Computed properties of YCu3Ge (P4mm)

This crystal was derived from YPt3Ge (P4mm; itself a constructed crystal) by replacing Pt by Cu.

How was it computed?
Structure relaxed by r2SCAN in our DFT code. Relaxed separately: the hybrid HSE06 (our DFT code).

Computing times, on virtual CPUs of a shared AMD EPYC server
Method | k-points | One run
r2SCAN (our DFT code) | 9×9×6 | 45 s on 1 CPU
r2SCAN+SOC (our DFT code) | 9×9×6 | 72 s on 1 CPU
HSE06 (our DFT code) | 7×7×5 | 68 s on 2 CPUs
One run is the wall time to compute the 5-atom cell from scratch, at fixed geometry with those k-points, plus any analysis of its bands, orbitals and charges, which differs between methods.

The plasma energy is the unscreened one, from the bands' slopes on the Fermi surface, which was sampled on a fine grid of its own, and not on the k-mesh. It is not the plasmon's energy, which is shifted by transitions between bands. Among metals that have been measured, Drude fits to optical data mostly come within 10% of such values for simple and noble metals. They are up to about 40% lower for transition metals and their compounds, and lower still for strongly correlated ones. The mean over directions is a root mean square. The resistivity is only the part that phonons cause in a perfect, ordered crystal, by the Boltzmann equation with harmonic phonons and no thermal expansion. In tests, half of 74 compounds measured 1.1 to 2 times r2SCAN's value, or 1.2 to 2.1 times PBEsol's, in part from their defects. A quarter measured more, carbides often several times as much, and a few about a third less than was computed. The mean over directions is the inverse of the mean conductivity, and is near a polycrystal's value. HSE06 tends to make a metal's bands too wide and its moments too large, so a GGA is often nearer to measurement.

Where are the atoms?
{"space_group": "P4mm (No. 99)", "abc_angstrom": [4.008, 4.008, 5.063], "angles": [90, 90, 90], "sites": [["Ge", "1b", 0.5, 0.5, 0.6861], ["Y", "1a", 0, 0, 0.9237], ["Cu", "1b", 0.5, 0.5, 0.1506], ["Cu", "2c", 0, 0.5, 0.4205]]}

What does the calculation predict?
Property | Method and value
Formation energy (eV/atom) | r2SCAN gives −0.351, HSE06 gives −0.354
Volume per atom (Å³) | r2SCAN gives 16.26, HSE06 gives 16.73
Resistivity from phonons at 300 K (mean over directions), in μΩ cm | r2SCAN gives 19.8
Drude plasma energy (mean over directions), in eV | r2SCAN gives 5.63

It has no band gap in r2SCAN. It has none in HSE06 either. GAM in the program VASP disagrees on the formation energy, giving −0.106 eV/atom.

What is known of its stability?
At 0 K, r2SCAN finds no imaginary vibration in a supercell of 90 atoms.